Relaxed structures: Pm-3m ScPt3(110) on F-43m ZnSe(110)

1 cell of ScPt3(110) on 1 of ZnSe(110), with [001] along [1-10]; the film is strained by +0.4% and +0.4% in the plane and −0.1% along its normal. The learned potential PET-MAD placed the film on the substrate, for up to three pairs of terminations. DFT then relaxed up to 6 Å on each side of the interface, with the rest of the substrate held and the rest of the film rigid, and the same atoms of each slab alone.

The interface (15 Pt, 5 Sc, 10 Se and 10 Zn atoms), relaxed in r2SCAN+rVV10:
40
Lattice="3.9914 0 0 0 5.6447 0 0 0 46.08" pbc="T T F"
Se 3.988 4.357 6.86
Zn 1.991 3.236 7.492
Zn 0.001 5.633 8.929
Se 1.995 1.408 9.03
Zn 1.997 2.833 11.028
Se 0.001 4.252 10.985
Zn 0 0 12.998
Se 1.996 1.411 12.998
Zn 1.996 2.822 14.994
Se 0 4.234 14.994
Zn 0 0 16.989
Se 1.996 1.411 16.989
Zn 1.996 2.822 18.985
Se 0 4.234 18.985
Se 1.994 1.39 20.947
Zn 3.99 5.631 21.007
Zn 1.994 2.909 22.82
Se 3.989 4.261 23.028
Se 1.992 1.441 24.831
Zn 3.985 5.353 25.274
Pt 1.988 2.769 26.829
Pt 1.988 5.508 26.818
Sc 3.984 1.408 28.154
Pt 3.984 4.217 28.225
Pt 1.988 2.797 29.58
Pt 1.988 5.619 29.575
Pt 3.984 1.379 30.958
Sc 3.984 4.2 30.963
Pt 1.988 2.785 32.358
Pt 1.988 5.608 32.358
Sc 3.984 1.374 33.761
Pt 3.984 4.197 33.761
Pt 1.988 2.78 35.143
Pt 1.987 5.614 35.144
Sc 3.982 4.198 36.514
Pt 3.984 1.378 36.574
Pt 1.987 2.763 38.038
Pt 1.987 5.63 38.037
Pt 3.982 4.194 39.139
Sc 3.982 1.377 39.244

The strained slab of Pm-3m ScPt3(110) alone (15 Pt and 5 Sc atoms), relaxed in r2SCAN+rVV10:
20
Lattice="3.9914 0 0 0 5.6447 0 0 0 25.6" pbc="T T F"
Pt 1.985 0.011 6.634
Pt 1.984 2.761 6.634
Sc 3.981 1.386 7.871
Pt 3.981 4.208 7.936
Pt 1.985 2.804 9.33
Pt 1.985 5.611 9.33
Pt 3.98 1.385 10.708
Sc 3.98 4.207 10.704
Pt 1.985 2.796 12.081
Pt 1.985 5.618 12.081
Sc 3.98 1.385 13.485
Pt 3.98 4.207 13.485
Pt 1.985 2.79 14.866
Pt 1.983 5.624 14.867
Sc 3.978 4.208 16.237
Pt 3.98 1.389 16.298
Pt 1.983 2.773 17.762
Pt 1.983 5.641 17.761
Pt 3.979 4.204 18.863
Sc 3.978 1.387 18.968

The interface (15 Pt, 5 Sc, 10 Se and 10 Zn atoms), relaxed in r2SCAN+rVV10:
40
Lattice="3.9914 0 0 0 5.6447 0 0 0 46.08" pbc="T T F"
Se 3.988 4.357 6.823
Zn 1.991 3.236 7.456
Zn 0.001 5.633 8.892
Se 1.995 1.408 8.993
Se 0.001 4.252 10.948
Zn 1.997 2.833 10.992
Zn 0 0 12.961
Se 1.996 1.411 12.961
Zn 1.996 2.822 14.957
Se 0 4.234 14.957
Zn 0 0 16.953
Se 1.996 1.411 16.953
Zn 1.996 2.822 18.948
Se 0 4.234 18.948
Se 1.993 1.372 20.893
Zn 3.988 5.611 20.996
Zn 1.991 2.89 22.764
Se 3.986 4.234 23.03
Se 1.987 1.318 24.68
Zn 3.981 5.454 25.285
Sc 1.984 2.706 26.918
Pt 1.984 5.451 26.899
Pt 3.979 1.238 28.215
Pt 3.979 4.051 28.185
Pt 1.984 2.661 29.63
Sc 1.984 5.47 29.652
Pt 3.979 4.062 31.05
Pt 3.979 1.263 31.055
Sc 1.983 2.658 32.428
Pt 1.983 5.48 32.428
Pt 3.979 1.246 33.832
Pt 3.979 4.069 33.832
Pt 1.984 2.661 35.21
Sc 1.985 5.482 35.212
Pt 3.98 1.245 36.574
Pt 3.979 4.074 36.576
Pt 1.986 5.487 37.983
Sc 1.987 2.665 38.052
Pt 3.982 1.281 39.283
Pt 3.981 4.045 39.284

The strained slab of Pm-3m ScPt3(110) alone (15 Pt and 5 Sc atoms), relaxed in r2SCAN+rVV10:
20
Lattice="3.9914 0 0 0 5.6447 0 0 0 25.6" pbc="T T F"
Sc 1.978 2.656 6.625
Pt 1.978 5.477 6.747
Pt 3.974 1.271 7.828
Pt 3.974 4.038 7.827
Pt 1.978 2.655 9.299
Sc 1.978 5.477 9.355
Pt 3.974 1.254 10.725
Pt 3.974 4.055 10.725
Sc 1.978 2.654 12.113
Pt 1.978 5.476 12.113
Pt 3.974 1.243 13.517
Pt 3.974 4.065 13.517
Pt 1.979 2.657 14.895
Sc 1.98 5.478 14.897
Pt 3.975 1.241 16.259
Pt 3.974 4.071 16.261
Sc 1.982 2.662 17.737
Pt 1.981 5.483 17.668
Pt 3.976 1.278 18.968
Pt 3.975 4.042 18.969
